Relaxed structures: amorphous Ge24In19Te57

A learned potential made each cell by melting and quenching, and DFT then relaxed it at 0 K.

A cell of the glass, with its volume free (Ge23In18Te55), relaxed in r2SCAN+rVV10:
96
Lattice="14.726 0 0 0 14.726 0 0 0 14.726" pbc="T T T"
Ge 6.405 0.619 0.212
Te 14.175 9.672 0.236
Te 11.881 1.998 0.349
In 11.506 7.494 0.285
Te 0.273 14.167 0.362
Te 3.2 8.291 0.642
In 9.883 3.946 0.693
Te 14.064 5.763 0.662
Te 3.623 4.111 0.822
Te 7.151 3.183 1.044
Ge 1.037 3.766 1.05
In 2.979 13.516 1.066
Te 8.79 14.211 1.152
Te 6.887 6.975 1.356
Te 6.369 10.995 1.567
In 0.057 11.748 1.971
Te 10.72 10.083 2.191
Te 4.806 0.426 2.29
Te 10.266 5.939 2.616
In 4.221 6.424 2.725
In 8.158 9.066 2.784
Te 2.726 11.248 2.773
Te 1.087 2.012 3.034
Ge 11.243 13.039 2.981
Te 1.323 5.937 3.858
Te 11.892 1.077 3.973
Ge 12.485 5.238 4.025
Te 13.296 7.892 4.401
Te 7.833 1.877 4.521
Te 4.905 4.09 4.497
Te 13.454 11.903 4.451
Ge 2.265 3.655 4.739
Te 3.88 8.445 4.871
Ge 11.477 9.882 4.881
Te 9.537 12.644 5.043
Ge 8.275 5.541 5.194
Te 5.556 12.341 5.229
Ge 2.815 11.743 5.44
Ge 9.813 0.481 5.492
Te 8.499 8.473 5.547
In 13.903 0.039 5.666
Te 2.013 14.389 5.815
Te 10.712 4.75 6.139
In 5.989 9.655 6.198
Ge 4.901 6.033 6.411
In 0.81 7.163 6.426
Te 14.167 2.905 6.816
Ge 2.138 2.891 7.174
Ge 11.356 7.179 7.226
In 7.618 2.468 7.261
Te 0.954 9.955 7.483
Te 7.178 5.162 7.775
In 5.669 13.387 7.796
Te 10.06 1.269 7.974
Te 2.759 5.495 8.012
Te 12.939 13.88 8.19
Te 5.264 1.396 8.422
Te 13.647 6.249 8.427
Ge 1.198 13.363 8.45
Te 11.24 10.374 8.678
Ge 13.772 1.529 9.041
Te 5.712 8.94 8.985
Te 8.204 13.063 8.978
In 13.728 8.979 9.379
In 3.073 9.937 9.4
Te 9.951 6.431 9.502
Te 3.75 12.628 9.764
Te 1.435 0.935 9.922
Ge 10.545 8.734 10.53
In 7.048 11.056 10.534
Ge 3.779 3.704 10.613
In 6.622 0.378 10.844
Te 12.159 2.462 10.809
Ge 12.005 5.405 11.274
Te 14.576 12.082 11.279
Te 1.886 8.483 11.514
Te 8.623 2.237 11.655
Te 5.48 5.79 11.695
Te 1.424 4.755 11.833
Te 10.698 12.942 11.946
Te 12.667 8.465 12
Te 8.566 9.263 12.183
Ge 1.545 13.817 12.423
Te 4.412 1.682 12.52
Te 6.349 12.837 12.743
Ge 1.012 10.513 13.036
In 6.513 3.546 13.056
Te 9.88 5.543 13.092
Te 0.639 2.524 13.373
In 10.058 0.44 13.453
Ge 13.016 3.947 13.466
Te 3.313 11.71 13.509
In 3.333 6.129 13.554
Ge 10.323 10.882 13.655
Ge 5.728 8.931 14.513
Ge 8.187 11.997 14.553

A cell of the glass, with its volume free (Ge25In20Te59), relaxed in r2SCAN+rVV10:
104
Lattice="15.0685 0 0 0 15.0685 0 0 0 15.0685" pbc="T T T"
Ge 0.774 12.191 0.09
Te 4.304 14.081 0.153
In 11.371 8.056 0.336
In 8.237 11.935 0.447
Te 0.534 0.635 0.559
Ge 5.097 4.107 0.639
Ge 4.19 8.021 0.576
Te 13.135 12.21 0.558
In 12.576 4.022 0.654
Ge 13.15 14.885 0.918
Te 10.279 5.605 1.127
Ge 5.925 0.524 1.477
Ge 9.701 0.805 1.52
Te 5.792 9.763 1.623
Te 13.759 8.36 1.933
Te 9.694 9.889 1.86
Te 2.478 6.69 2.067
In 4.158 12.01 2.075
Te 1.545 11.024 2.465
Te 7.801 13.97 2.485
In 12.307 10.655 3.021
Te 11.802 0.062 3.164
Te 8.869 2.87 3.157
In 4.652 4.858 3.237
Te 13.697 4.102 3.313
Te 7.11 6.281 3.259
Te 4.971 1.807 3.633
Ge 12.777 6.658 3.78
Te 0.467 0.485 4.197
Ge 10.267 6.955 4.294
In 11.304 2.895 4.63
In 1.502 12.895 4.647
Te 4.476 13.317 4.566
Te 7.381 10.69 4.657
Ge 6.475 8.204 4.849
Ge 7.379 1.43 5.009
Te 13.497 12.23 5.076
Te 3.962 8.414 5.258
Te 11.219 9.245 5.565
Te 3.182 4.781 5.741
Te 14.635 7.265 5.733
In 1.932 2.29 5.819
In 4.752 10.958 6.182
Te 10.85 5.216 6.304
In 13.819 0.444 6.476
In 14.619 10.072 6.536
Te 7.135 3.546 6.682
Te 11.074 0.843 6.836
Ge 9.002 10.193 6.788
Ge 9.982 13.212 6.916
Te 7.825 7.704 7.018
Te 1.927 11.51 7.065
Te 14.599 3.133 7.28
Te 3.527 0.485 7.445
Ge 12.541 7.321 7.636
Te 7.513 14.154 7.759
Ge 1.201 5.915 8.067
In 4.801 3 8.215
Te 14.704 13.882 8.557
Ge 8.447 1.597 8.767
Te 2.261 8.207 8.764
Te 5.332 11.016 9.032
Te 13.451 9.775 9.075
Ge 1.665 0.316 9.308
Te 11.156 12.594 9.289
Te 10.52 4.119 9.499
Te 9.891 8.701 9.503
Ge 0.661 2.508 9.585
In 6.945 8.77 9.694
Ge 7.739 12.284 9.709
Te 13.792 5.898 9.774
Te 2.659 4.164 9.851
Te 5.571 6.309 9.867
Ge 12.529 14.834 10.231
In 7.815 4.647 10.372
Te 6.372 2.174 10.506
Ge 0.128 8.177 10.466
In 0.799 11.392 10.819
Te 9.794 0.827 11.237
In 11.03 6.641 11.156
Te 2.727 14.649 11.513
Te 14.163 2.451 11.614
In 10.018 10.737 11.599
Te 6.494 13.646 11.76
Ge 10.766 3.228 12.096
Te 13.542 13.16 12.145
Ge 4.694 5.18 12.341
Te 2.548 6.845 12.342
Te 7.544 9.434 12.518
In 0.272 0.167 12.839
Te 12.03 8.883 12.794
Te 8.976 5.283 12.872
Te 3.831 11.239 12.962
Ge 8.364 14.909 13.291
Ge 6.382 11.594 13.509
Te 10.122 12.876 13.624
Ge 2.865 9.008 13.825
Te 0.381 9.735 13.923
Te 14.001 5.679 14.011
Te 3.097 3.075 14.346
Te 11.9 1.555 14.37
Te 5.989 6.409 14.489
In 1.578 5.383 14.71
Te 6.972 2.336 14.931

A cell of the glass, with its volume free (Ge23In18Te55), relaxed in r2SCAN+rVV10:
96
Lattice="14.6874 0 0 0 14.6874 0 0 0 14.6874" pbc="T T T"
Te 3.731 4.468 0.213
Ge 5.211 9.889 0.252
Te 14.196 14.103 0.748
Te 4.391 14.609 0.727
Ge 10.195 11.856 1.123
Ge 10.583 8.909 1.187
Te 11.772 6.355 1.327
Te 13.959 9.879 1.314
Ge 2.763 2.107 1.442
Te 14.681 3.582 1.707
Te 10.151 2.026 1.887
Ge 12.695 12.138 1.859
In 2.087 13.334 1.945
Te 7.229 4.961 1.97
Te 1.826 7.215 2.494
In 6.493 0.637 2.696
In 9.974 4.69 2.731
Te 5.289 9.449 2.876
Te 8.643 13.222 2.962
In 13.918 6.016 3.177
In 12.785 1.425 3.379
Ge 0.689 9.393 3.416
In 7.144 7.319 3.509
Te 4.064 3.103 3.677
Te 9.606 8.786 3.769
Te 1.317 0.658 3.968
Ge 6.732 3.096 3.96
Te 2.273 11.397 4.043
In 7.632 10.825 4.071
Te 12.872 11.975 4.439
Ge 3.656 6.478 4.623
Te 5.32 13.86 4.965
Ge 11.177 14.195 5.008
Te 12.994 4.131 5.185
Te 13.674 8.287 5.172
Te 10.501 5.273 5.498
Ge 3.554 1.196 5.661
Te 9.101 1.606 5.833
In 0.322 13.401 5.769
Te 1.969 4.753 6.01
Te 6.537 6.185 6.026
Te 3.088 8.668 6.232
Te 6.38 10.499 6.627
Te 9.864 12.253 6.603
In 7.612 14.03 6.73
Te 12.921 0.359 7.006
In 0.847 7.118 7.032
Te 5.649 2.46 7.622
Ge 5.436 8.122 7.593
Te 9.928 8.605 7.735
Te 2.467 12.81 7.686
In 9.979 3.105 7.996
Te 13.413 11.317 8.044
In 3.413 4.061 8.377
Ge 12.612 8.753 8.476
Ge 8.332 10.562 8.745
Ge 11.576 13.318 8.679
Te 1.346 2.123 8.81
Te 12.542 3.871 9.006
Te 7.848 4.78 9.018
Ge 2.767 0.07 9.398
Te 6.84 13.42 9.399
Ge 5.175 0.69 9.459
Te 0.407 7.413 9.767
In 9.22 7.086 10.043
In 0.823 11.542 10.058
Te 4.287 5.91 10.283
Te 9.624 1.172 10.44
Te 3.133 9.873 10.387
Te 6.917 8.773 10.484
Te 13.513 0.051 10.732
Ge 12.05 9.473 10.832
Ge 12.007 2.196 10.976
Te 10.189 11.281 11.072
Ge 7.994 3.199 11.157
Ge 13.602 5.616 11.215
Te 2.044 13.694 11.71
Te 5.767 1.73 11.84
Te 11.327 7.203 11.986
Te 1.102 3.039 12.059
In 3.805 3.852 12.093
Ge 4.169 11.903 12.052
Te 13.921 10.614 12.409
In 2.636 8.3 12.724
In 8.305 9.887 12.693
In 12.776 13.237 12.995
Te 8.541 4.701 13.128
Te 12.347 3.1 13.363
Te 0.24 6.928 13.543
Te 5.182 7.603 13.714
Ge 9.83 2.241 13.874
Te 10.207 13.788 13.968
Ge 1.144 4.51 14.234
Te 6.876 11.755 14.225
Te 2.807 10.903 14.28
Te 8.486 7.835 14.586

A cell of the glass, with its volume free (Ge25In20Te59), relaxed in r2SCAN+rVV10:
104
Lattice="14.914 0 0 0 14.914 0 0 0 14.914" pbc="T T T"
Te 11.734 11.026 0.071
In 2.425 8.34 0.186
Te 6.285 14.608 0.177
In 14.571 5.238 0.366
Ge 9.987 8.955 0.36
In 4.958 12.123 0.611
Te 1.435 1.727 0.772
Te 4.902 3.764 0.865
Ge 6.113 8.391 0.903
Ge 8.7 11.182 1.093
Ge 8.599 13.767 1.153
Te 0.264 9.749 1.273
Te 7.973 6.542 1.664
Te 2.716 13.059 2.015
Ge 0.116 14.708 2.229
Te 12.694 1.267 2.29
Ge 6.476 2.044 2.416
Te 4 7.425 2.387
Te 6.463 10.676 2.556
In 2.834 3.196 2.767
Ge 10.768 8.891 2.806
Te 0.548 5 3.019
Ge 1.833 10.819 3.112
Te 11.362 4.623 3.236
Te 8.965 0.122 3.423
Te 10.306 11.319 3.716
Te 13.08 8.183 3.927
Te 4.435 0.964 4.028
Te 8.993 7.402 4.153
Ge 3.757 9.465 4.204
Ge 11.584 14.514 4.171
Te 6.909 4.105 4.394
In 13.508 3.012 4.485
Te 14.893 11.972 4.741
In 9.554 3.349 5.013
Ge 8.335 10.166 5.222
Te 3.462 4.524 5.404
Ge 11.549 6.326 5.354
Te 0.725 1.246 5.55
Te 1.858 8.013 5.552
Ge 5.314 2.508 6.026
In 12.734 10.038 6.144
Te 4.093 12.474 6.108
Te 11.311 1.432 6.211
Te 6.038 8.272 6.299
Te 13.882 5.087 6.641
Ge 1.619 11.954 6.785
Te 7.843 12.352 6.757
Te 10.069 8.844 6.913
Te 7.355 0.903 7.2
In 4.007 6.585 7.312
Ge 13.88 0.165 7.393
In 1.454 3.466 7.358
Te 11.9 12.481 7.396
Te 9.687 4.88 7.556
Ge 1.559 9.64 7.556
In 5.756 10.741 8.082
In 4.954 14.406 8.126
In 7.9 7.091 8.305
Te 3.884 2.058 8.357
Te 14.157 8.947 8.418
Ge 9.605 11.336 8.631
Ge 12.528 3.915 8.773
Te 0.821 13.337 8.81
Te 5.985 4.974 9.032
In 8.085 2.904 9.19
Te 1.972 5.877 9.193
Te 14.592 2.105 9.331
Te 3.405 9.378 9.386
Ge 11.496 0.085 9.497
Ge 13.58 11.581 9.76
Te 7.318 9.233 10.024
Te 9.242 13.685 10.226
Te 5.651 12.87 10.327
Te 13.414 5.669 10.734
Te 10.648 2.458 10.8
Te 11.323 9.779 10.99
In 3.959 5.259 11.19
In 3.183 11.65 11.208
Te 9.374 6.223 11.339
Te 12.927 13.824 11.494
Te 6.763 2.123 11.814
Te 2.862 2.722 11.934
In 0.106 3.56 11.895
Te 0.371 10.521 12.016
In 8.961 8.833 12.457
In 10.446 12.246 12.499
Ge 11.532 4.888 12.704
Te 2.461 13.969 12.665
Ge 14.911 0.232 12.949
In 7.453 4.779 12.893
Ge 9.149 1.776 12.954
Te 5.48 6.74 13.048
In 13.101 9.254 13.19
Te 1.359 6.435 13.394
Te 7.774 11.304 13.36
Te 4.135 10.145 13.618
Te 13.32 2.97 14.064
Te 10.328 14.678 14.239
Ge 3.848 1.559 14.386
Ge 1.366 11.918 14.373
Te 12.234 6.931 14.61
Te 9.144 3.581 14.827
Te 14.08 13.489 14.898

A cell of the glass, with its volume free (Ge23In18Te55), relaxed in r2SCAN+rVV10:
96
Lattice="14.6421 0 0 0 14.6421 0 0 0 14.6421" pbc="T T T"
Te 12.483 6.584 0.058
Te 1.78 3.156 0.359
Ge 10.253 7.817 0.483
Te 6.192 11.625 0.474
In 7.098 14.51 0.602
Te 8.446 5.925 0.868
Te 13.822 9.951 1.079
Te 13.881 13.827 1.122
Ge 1.114 11.926 1.424
Te 6.147 2.843 1.546
Te 4.142 8.401 1.634
Ge 12.031 11.957 1.597
In 11.956 2.939 1.833
Te 8.508 10.452 1.953
Te 2.873 0.291 2.096
Ge 4.895 5.67 2.105
Te 10.329 0.599 2.321
Te 10.091 4.864 2.929
Te 10.699 8.747 2.9
In 6.554 8.782 3.143
Ge 4.244 2.212 3.237
In 8.383 2.498 3.272
Te 0.05 6.94 3.307
Te 2.785 4.479 3.437
Ge 4.368 12.801 3.371
Te 6.85 13.997 3.447
Te 14.106 2.305 3.561
In 2.358 8.612 3.771
Ge 13.552 9.518 3.773
Te 1.3 11.2 4.178
In 12.254 0.373 4.482
Te 7.464 6.616 4.77
Ge 8.111 11.707 4.838
Te 12.146 12.199 4.77
Te 5.609 10.603 5.138
Ge 4.428 5.164 5.6
Ge 10.094 7.214 5.559
In 4.894 1.707 5.756
Te 3.575 13.821 5.804
Ge 11.944 3.939 5.874
Te 7.648 2.213 5.995
Ge 1.186 2.449 6.058
In 0.355 6.673 6.103
Te 3.135 7.52 6.279
Te 11.269 1.525 6.849
Ge 6.852 8.448 6.801
Te 9.377 9.491 6.873
In 14.01 12.031 6.929
Te 13.246 8.63 7.121
Te 8.022 13.29 7.159
Te 14.275 4.235 7.386
Te 3.468 3.41 7.512
Te 0.525 0.15 7.645
In 5.342 12.817 7.746
Te 10.489 5.445 7.752
In 7.967 4.269 7.944
Te 1.739 10.933 8.186
Te 6.284 6.369 8.794
Te 11.789 12.104 8.963
Ge 8.539 11.326 9.134
Te 5.713 10.367 9.174
Ge 9.101 0.71 9.267
In 13.005 0.07 9.439
In 0.229 8.762 9.446
Te 2.418 6.861 9.728
Te 4.107 14.571 9.73
Te 7.176 2.488 9.962
In 1.983 12.701 10.332
Te 11.232 1.844 10.643
Te 12.954 5.557 10.646
Te 9.975 8.79 10.926
Te 1.453 2.485 10.968
In 7.964 6.856 10.979
Te 8.286 13.472 11.161
In 0.911 5.187 11.573
Ge 5.474 11.367 11.592
In 12.818 11.625 11.607
Ge 5.727 13.812 11.674
Te 9.144 4.41 11.761
Te 14.567 13.86 11.842
In 3.38 8.137 12.047
Te 14.076 9.218 12.058
Te 4.87 4.205 12.512
Te 3.014 10.905 12.481
Ge 11.538 5.1 12.76
Ge 3.141 2.28 12.951
Ge 10.929 0.694 13.126
Te 6.081 7.656 13.102
Ge 7.03 10.171 13.117
Ge 9.509 9.593 13.392
Te 10.792 11.911 13.628
Te 8.513 1.784 13.719
Te 12.594 2.818 13.744
Te 1.673 6.799 13.896
Te 4.323 14.555 13.875
Ge 3.562 5.062 14.638

A cell of the glass, with its volume free (Ge25In20Te59), relaxed in r2SCAN+rVV10:
104
Lattice="15.0186 0 0 0 15.0186 0 0 0 15.0186" pbc="T T T"
Te 11.376 14.054 0.146
Te 12.902 2.941 0.271
Ge 11.635 5.235 0.55
Ge 9.046 5.25 0.663
Ge 6.354 12.786 0.678
Te 5.137 3.947 0.949
Te 0.523 13.838 0.953
Te 7.509 0.189 1.07
Te 5.242 8.101 1.137
Te 12.615 10.321 1.096
In 7.533 9.608 1.444
Ge 2.656 12.239 1.392
In 14.775 8.326 1.474
Te 9.787 8.017 1.843
Ge 3.732 1.907 1.921
In 11.167 1.203 2.09
Te 8.994 3.183 2.369
Te 1.943 6.251 2.387
Ge 9.647 12.412 2.614
Te 12.901 6.312 2.661
Te 1.755 10.054 2.823
Te 1.281 1.896 3.103
Te 6.95 11.819 3.193
In 14.935 4.46 3.631
Te 13.632 12.885 3.556
Te 5.459 1.133 3.814
Te 6.702 6.296 3.998
Te 3.235 13.526 3.961
Te 12.741 2.376 4.256
Te 9.845 14.557 4.406
Ge 4.012 6.597 4.548
Te 10.144 10.406 4.518
In 10.284 3.72 4.808
In 1.008 12.038 4.768
In 6.134 3.721 4.859
Ge 2.887 0.958 5.228
Ge 12.554 11.147 5.235
Te 9.996 6.473 5.57
Te 14.073 9.015 5.803
Ge 12.476 14.828 5.833
Te 3.543 4.3 6.04
Te 3.27 8.656 6.212
Te 14.638 5.115 6.492
Te 8.211 2.749 6.577
In 9.434 12.324 6.6
Ge 6.397 14.834 6.683
Te 5.044 12.487 6.826
Te 0.415 0.435 6.924
In 12.424 6.922 6.898
Te 1.355 11.51 7.563
Te 12.18 12.404 7.562
Te 7.971 9.922 7.715
In 8.619 5.282 7.785
Te 11.761 1.607 7.951
Te 2.449 7.038 8.249
In 14.284 2.85 8.291
Te 8.588 14.481 8.306
Ge 13.944 9.949 8.52
Te 6.156 6.435 8.601
Te 4.978 1.056 8.674
In 4.592 3.942 8.741
Ge 6.105 11.423 8.933
Ge 0.892 13.742 8.874
Te 12.058 7.918 9.541
Ge 11.462 14.375 9.632
Te 1.857 3.336 9.68
In 9.784 9.551 9.859
Te 0.741 8.418 9.999
Te 4.68 9.578 10.118
Te 9.567 4.906 10.349
Ge 7.05 1.795 10.351
Ge 13.911 13.895 10.401
In 7.804 12.741 10.504
Te 2.985 13.559 10.601
Te 13.384 4.41 10.703
Ge 7.365 6.138 10.99
In 2.122 10.845 11.044
Te 10.358 11.899 11.295
Te 10.493 1.197 11.38
Ge 0.882 5.211 11.509
Te 14.041 11.517 11.612
Te 5.116 3.322 11.701
Ge 2.44 1.658 12.06
Te 8.243 8.413 12.055
Te 6.772 14.753 12.194
Ge 6.287 10.433 12.282
Te 14.875 0.322 12.401
In 12.839 2.306 12.495
Te 3.916 6.821 12.575
Ge 6.323 5.288 13.128
In 4.492 12.762 13.389
Te 12.203 6.859 13.527
Te 8.814 3.445 13.624
Te 1.171 3.528 13.683
Te 14.869 7.826 13.675
In 9.235 0.449 13.817
Ge 4.72 9.049 13.807
Te 2.304 10.199 13.884
Ge 5.963 1.817 14.285
In 13.729 12.362 14.408
Te 8.319 11.409 14.451
Ge 10.767 9.117 14.55
Te 3.548 0.459 14.66
In 2.925 5.377 14.848
